Relaxed structures: P63/mmc Hf(0001) on Fd-3m Si(100)

5 cells of Hf(0001) on 3 of Si(100), with [1-100] along [001]; the film is strained by +2.4% and −1.5% in the plane and −0.3% along its normal. The learned potential PET-MAD placed the film on the substrate, for up to three pairs of terminations. DFT then relaxed up to 6 Å on each side of the interface, with the rest of the substrate held and the rest of the film rigid, and the same atoms of each slab alone.

The strained slab of P63/mmc Hf(0001) alone (Hf25), relaxed in r2SCAN+rVV10:
25
Lattice="3.8403 3.8403 0 -7.6806 3.8403 0 0 0 23.04" pbc="T T F"
Hf -0.204 2.001 6.599
Hf -5.58 3.537 6.599
Hf -2.508 4.304 6.599
Hf 0.564 5.072 6.598
Hf -4.813 6.608 6.598
Hf -3.837 2.977 8.963
Hf -0.765 3.746 8.964
Hf 2.307 4.513 8.963
Hf -6.141 5.283 8.964
Hf -3.07 6.05 8.963
Hf -0.194 2.007 11.521
Hf -5.57 3.543 11.521
Hf -2.498 4.311 11.521
Hf 0.574 5.079 11.521
Hf -4.802 6.615 11.521
Hf -3.82 2.99 14.078
Hf -0.748 3.758 14.078
Hf 2.324 4.526 14.078
Hf -6.124 5.294 14.078
Hf -3.052 6.062 14.078
Hf -0.207 1.994 16.487
Hf -5.583 3.53 16.487
Hf -2.511 4.298 16.487
Hf 0.561 5.066 16.487
Hf -4.815 6.602 16.487
